Relaxed surfaces of Nb4CN2 (I4/mmm)

Miller indices refer to the conventional cell with roughly a = 4.4 Å, c = 8.7 Å. A slab's termination, or an adsorbate's site, needn't be the most stable one. Unless it was free, the lattice is the bulk crystal's, which may come from another functional.

A (100) slab (4 C, 8 N and 16 Nb atoms), relaxed in r2SCAN:
28
Lattice="4.4219 0 0 0 8.7056 0 0 0 21.4129" pbc="T T F"
C 0 0 7.189
N 2.211 2.23 7.294
N 2.211 6.476 7.294
Nb 2.211 0 7.443
Nb 2.211 4.353 7.543
Nb 0 2.072 7.552
Nb 0 6.634 7.552
Nb 0 0 9.594
N 0 2.18 9.638
Nb 2.211 2.164 9.561
Nb 0 4.353 9.591
C 2.211 4.353 9.617
N 0 6.526 9.638
Nb 2.211 6.541 9.561
C 0 0 11.796
Nb 2.211 0 11.822
N 2.211 2.173 11.775
Nb 2.211 4.353 11.819
N 2.211 6.532 11.775
Nb 0 2.188 11.852
Nb 0 6.517 11.852
Nb 0 0 13.87
Nb 2.211 2.281 13.861
Nb 2.211 6.425 13.861
Nb 0 4.353 13.97
N 0 2.123 14.119
N 0 6.583 14.119
C 2.211 4.353 14.224

A (100) slab with H added as an adsorbate (8 C, 1 H, 16 N and 32 Nb atoms), relaxed in r2SCAN with the first 28 atoms held:
57
Lattice="-8.8439 0 0 -4.4219 -8.7056 0 0 0 21.4129" pbc="T T F"
C -4.422 0 5.939
C 0 0 5.939
N -11.055 -6.476 6.044
N -6.633 -6.476 6.044
N -6.633 -2.23 6.044
N -2.211 -2.23 6.044
Nb -6.633 0 6.193
Nb -2.211 0 6.193
Nb -8.844 -6.634 6.302
Nb -4.422 -6.634 6.302
Nb -6.633 -4.353 6.293
Nb -2.211 -4.353 6.293
Nb -8.844 -2.072 6.302
Nb -4.422 -2.072 6.302
Nb -11.055 -6.541 8.311
Nb -6.633 -6.541 8.311
Nb -8.844 -4.353 8.341
Nb -4.422 -4.353 8.341
Nb -6.633 -2.164 8.311
Nb -2.211 -2.164 8.311
Nb -4.422 0 8.344
Nb 0 0 8.344
N -8.844 -6.526 8.388
N -4.422 -6.526 8.388
C -6.633 -4.353 8.367
C -2.211 -4.353 8.367
N -8.844 -2.18 8.388
N -4.422 -2.18 8.388
N -11.055 -6.531 10.526
N -6.633 -6.532 10.524
N -6.633 -2.175 10.526
N -2.211 -2.173 10.523
Nb -6.633 0 10.543
Nb -8.851 -6.513 10.597
Nb -4.415 -6.513 10.597
Nb -6.633 -4.354 10.563
Nb -2.211 -4.351 10.563
Nb -8.837 -2.193 10.597
Nb -4.429 -2.193 10.597
C -4.419 0 10.555
Nb -2.211 0 10.566
C -0.003 0 10.555
Nb -11.055 -6.427 12.614
Nb -6.632 -6.436 12.609
Nb -6.633 -2.278 12.614
Nb -2.211 -2.269 12.609
Nb -4.397 0 12.626
Nb -0.025 0 12.626
Nb -8.844 -4.353 12.704
Nb -4.422 -4.352 12.704
H -2.211 -0.001 12.721
N -8.851 -6.574 12.862
N -4.414 -6.574 12.862
N -8.836 -2.132 12.862
N -4.43 -2.131 12.862
C -11.055 -4.359 12.974
C -6.633 -4.346 12.974

A (100) slab with H added as an adsorbate (8 C, 1 H, 16 N and 32 Nb atoms), relaxed in r2SCAN with the first 28 atoms held:
57
Lattice="-8.8439 0 0 -4.4219 -8.7056 0 0 0 21.4129" pbc="T T F"
C -4.422 0 5.939
C 0 0 5.939
N -11.055 -6.476 6.044
N -6.633 -6.476 6.044
N -6.633 -2.23 6.044
N -2.211 -2.23 6.044
Nb -6.633 0 6.193
Nb -2.211 0 6.193
Nb -8.844 -6.634 6.302
Nb -4.422 -6.634 6.302
Nb -6.633 -4.353 6.293
Nb -2.211 -4.353 6.293
Nb -8.844 -2.072 6.302
Nb -4.422 -2.072 6.302
Nb -11.055 -6.541 8.311
Nb -6.633 -6.541 8.311
Nb -8.844 -4.353 8.341
Nb -4.422 -4.353 8.341
Nb -6.633 -2.164 8.311
Nb -2.211 -2.164 8.311
Nb -4.422 0 8.344
Nb 0 0 8.344
N -8.844 -6.526 8.388
N -4.422 -6.526 8.388
C -6.633 -4.353 8.367
C -2.211 -4.353 8.367
N -8.844 -2.18 8.388
N -4.422 -2.18 8.388
C -8.844 -8.692 10.534
N -11.053 -6.531 10.528
N -6.635 -6.531 10.528
N -6.635 -2.175 10.528
N -2.209 -2.175 10.528
C -8.844 -0.014 10.534
Nb -4.422 -6.558 10.612
Nb -8.844 -6.511 10.59
Nb -11.029 -4.353 10.556
Nb -6.659 -4.353 10.556
Nb -8.844 -2.195 10.59
Nb -4.422 -2.148 10.612
Nb -6.633 0 10.583
Nb -2.211 0 10.583
Nb -8.844 -8.679 12.616
Nb -11.098 -6.417 12.614
Nb -6.59 -6.417 12.614
Nb -6.59 -2.289 12.614
Nb -2.254 -2.289 12.614
Nb -8.844 -0.027 12.616
Nb -8.844 -4.353 12.702
N -8.844 -6.582 12.85
N -4.422 -6.599 12.903
C -11.036 -4.353 12.927
C -6.651 -4.353 12.927
Nb -4.422 -4.353 12.861
N -8.844 -2.124 12.85
N -4.422 -2.106 12.903
H -4.422 -4.353 14.662

A (100) slab with N added as an adsorbate (8 C, 17 N and 32 Nb atoms), relaxed in r2SCAN with the first 28 atoms held:
57
Lattice="-8.8439 0 0 -4.4219 -8.7056 0 0 0 21.4129" pbc="T T F"
C -4.422 0 5.939
C 0 0 5.939
N -11.055 -6.476 6.044
N -6.633 -6.476 6.044
N -6.633 -2.23 6.044
N -2.211 -2.23 6.044
Nb -6.633 0 6.193
Nb -2.211 0 6.193
Nb -8.844 -6.634 6.302
Nb -4.422 -6.634 6.302
Nb -6.633 -4.353 6.293
Nb -2.211 -4.353 6.293
Nb -8.844 -2.072 6.302
Nb -4.422 -2.072 6.302
Nb -11.055 -6.541 8.311
Nb -6.633 -6.541 8.311
Nb -8.844 -4.353 8.341
Nb -4.422 -4.353 8.341
Nb -6.633 -2.164 8.311
Nb -2.211 -2.164 8.311
Nb -4.422 0 8.344
Nb 0 0 8.344
N -8.844 -6.526 8.388
N -4.422 -6.526 8.388
C -6.633 -4.353 8.367
C -2.211 -4.353 8.367
N -8.844 -2.18 8.388
N -4.422 -2.18 8.388
N -11.054 -6.533 10.52
N -6.632 -6.534 10.527
N -6.632 -2.172 10.52
N -2.21 -2.171 10.527
Nb -6.633 0 10.488
Nb -2.211 0 10.511
Nb -8.836 -6.488 10.604
Nb -4.429 -6.488 10.605
Nb -6.632 -4.361 10.573
Nb -2.211 -4.345 10.574
Nb -8.851 -2.218 10.604
Nb -4.414 -2.218 10.604
C -8.842 0 10.567
C -4.424 0 10.567
Nb -8.926 -8.704 12.634
Nb -11.057 -6.453 12.603
Nb -6.631 -6.417 12.623
Nb -6.633 -2.253 12.604
Nb -2.211 -2.288 12.622
Nb -8.763 -0.001 12.634
Nb -8.843 -4.354 12.695
Nb -4.422 -4.352 12.695
N -6.633 -0.001 12.751
N -8.818 -6.565 12.857
N -4.448 -6.565 12.86
N -8.87 -2.142 12.858
N -4.396 -2.141 12.858
C -11.054 -4.359 13.005
C -6.633 -4.346 13.005

A (100) slab (8 C, 16 N and 32 Nb atoms), relaxed in HSE06+D4 with the first 28 atoms held:
56
Lattice="-8.8439 0 0 -4.4219 -8.7056 0 0 0 21.4129" pbc="T T F"
C -4.422 0 5.939
C 0 0 5.939
N -11.055 -6.476 6.044
N -6.633 -6.476 6.044
N -6.633 -2.23 6.044
N -2.211 -2.23 6.044
Nb -6.633 0 6.193
Nb -2.211 0 6.193
Nb -8.844 -6.634 6.302
Nb -4.422 -6.634 6.302
Nb -6.633 -4.353 6.293
Nb -2.211 -4.353 6.293
Nb -8.844 -2.072 6.302
Nb -4.422 -2.072 6.302
Nb -11.055 -6.541 8.311
Nb -6.633 -6.541 8.311
Nb -8.844 -4.353 8.341
Nb -4.422 -4.353 8.341
Nb -6.633 -2.164 8.311
Nb -2.211 -2.164 8.311
Nb -4.422 0 8.344
Nb 0 0 8.344
N -8.844 -6.526 8.388
N -4.422 -6.526 8.388
C -6.633 -4.353 8.367
C -2.211 -4.353 8.367
N -8.844 -2.18 8.388
N -4.422 -2.18 8.388
N -11.055 -6.532 10.488
N -6.633 -6.532 10.488
Nb -6.633 -4.353 10.525
Nb -2.211 -4.353 10.525
N -6.633 -2.174 10.488
N -2.211 -2.174 10.488
Nb -6.633 0 10.525
C -4.422 0 10.509
Nb -2.211 0 10.525
C 0 0 10.509
Nb -8.844 -6.541 10.553
Nb -4.422 -6.541 10.553
Nb -8.844 -2.165 10.553
Nb -4.422 -2.165 10.553
Nb -11.055 -6.414 12.545
Nb -6.633 -6.414 12.545
Nb -6.633 -2.291 12.545
Nb -2.211 -2.291 12.545
Nb -8.844 -4.353 12.631
Nb -4.422 -4.353 12.631
Nb -4.422 0 12.554
Nb 0 0 12.554
N -8.844 -6.586 12.791
N -4.422 -6.586 12.791
N -8.844 -2.12 12.791
N -4.422 -2.12 12.791
C -6.633 -4.353 12.885
C -2.211 -4.353 12.885

A (100) slab with H added as an adsorbate (8 C, 1 H, 16 N and 32 Nb atoms), relaxed in HSE06+D4 with the first 28 atoms held:
57
Lattice="-8.8439 0 0 -4.4219 -8.7056 0 0 0 21.4129" pbc="T T F"
C -4.422 0 5.939
C 0 0 5.939
N -11.055 -6.476 6.044
N -6.633 -6.476 6.044
N -6.633 -2.23 6.044
N -2.211 -2.23 6.044
Nb -6.633 0 6.193
Nb -2.211 0 6.193
Nb -8.844 -6.634 6.302
Nb -4.422 -6.634 6.302
Nb -6.633 -4.353 6.293
Nb -2.211 -4.353 6.293
Nb -8.844 -2.072 6.302
Nb -4.422 -2.072 6.302
Nb -11.055 -6.541 8.311
Nb -6.633 -6.541 8.311
Nb -8.844 -4.353 8.341
Nb -4.422 -4.353 8.341
Nb -6.633 -2.164 8.311
Nb -2.211 -2.164 8.311
Nb -4.422 0 8.344
Nb 0 0 8.344
N -8.844 -6.526 8.388
N -4.422 -6.526 8.388
C -6.633 -4.353 8.367
C -2.211 -4.353 8.367
N -8.844 -2.18 8.388
N -4.422 -2.18 8.388
N -11.055 -6.532 10.491
Nb -8.853 -6.534 10.55
N -6.633 -6.534 10.487
Nb -4.412 -6.534 10.55
Nb -6.633 -4.355 10.526
Nb -2.211 -4.351 10.526
Nb -8.834 -2.172 10.55
N -6.633 -2.174 10.491
Nb -4.431 -2.172 10.55
N -2.211 -2.171 10.487
Nb -6.633 0 10.503
C -4.417 0 10.519
Nb -2.211 0 10.522
C -0.005 0 10.519
Nb -6.632 -6.427 12.544
Nb -2.211 -2.279 12.544
Nb -11.055 -6.417 12.553
Nb -8.844 -4.353 12.619
Nb -4.422 -4.353 12.619
Nb -6.633 -2.289 12.553
Nb -4.391 0 12.565
H -2.211 0 12.626
Nb -0.031 0 12.565
N -8.851 -6.575 12.787
N -4.414 -6.575 12.787
N -8.836 -2.131 12.787
N -4.43 -2.131 12.787
C -11.055 -4.362 12.887
C -6.633 -4.344 12.887

A (100) slab with N added as an adsorbate (8 C, 17 N and 32 Nb atoms), relaxed in HSE06+D4 with the first 28 atoms held:
57
Lattice="-8.8439 0 0 -4.4219 -8.7056 0 0 0 21.4129" pbc="T T F"
C -4.422 0 5.939
C 0 0 5.939
N -11.055 -6.476 6.044
N -6.633 -6.476 6.044
N -6.633 -2.23 6.044
N -2.211 -2.23 6.044
Nb -6.633 0 6.193
Nb -2.211 0 6.193
Nb -8.844 -6.634 6.302
Nb -4.422 -6.634 6.302
Nb -6.633 -4.353 6.293
Nb -2.211 -4.353 6.293
Nb -8.844 -2.072 6.302
Nb -4.422 -2.072 6.302
Nb -11.055 -6.541 8.311
Nb -6.633 -6.541 8.311
Nb -8.844 -4.353 8.341
Nb -4.422 -4.353 8.341
Nb -6.633 -2.164 8.311
Nb -2.211 -2.164 8.311
Nb -4.422 0 8.344
Nb 0 0 8.344
N -8.844 -6.526 8.388
N -4.422 -6.526 8.388
C -6.633 -4.353 8.367
C -2.211 -4.353 8.367
N -8.844 -2.18 8.388
N -4.422 -2.18 8.388
Nb -6.633 0 10.447
N -11.054 -6.532 10.479
N -6.633 -6.538 10.492
Nb -6.634 -4.366 10.537
Nb -2.21 -4.34 10.537
N -6.633 -2.174 10.479
N -2.211 -2.168 10.492
C -8.84 0 10.525
C -4.426 0 10.525
Nb -2.211 0 10.474
Nb -8.837 -6.509 10.556
Nb -4.428 -6.51 10.557
Nb -8.85 -2.196 10.556
Nb -4.415 -2.196 10.557
Nb -11.058 -6.452 12.535
Nb -6.633 -2.254 12.535
Nb -6.63 -6.405 12.559
Nb -8.844 -4.354 12.605
Nb -4.422 -4.352 12.605
Nb -2.211 -2.301 12.559
Nb -8.745 -0.001 12.566
Nb -4.521 0.001 12.566
N -6.633 0 12.684
N -8.816 -6.566 12.782
N -4.451 -6.566 12.786
N -8.872 -2.14 12.784
N -4.394 -2.139 12.784
C -11.055 -4.363 12.911
C -6.633 -4.342 12.911
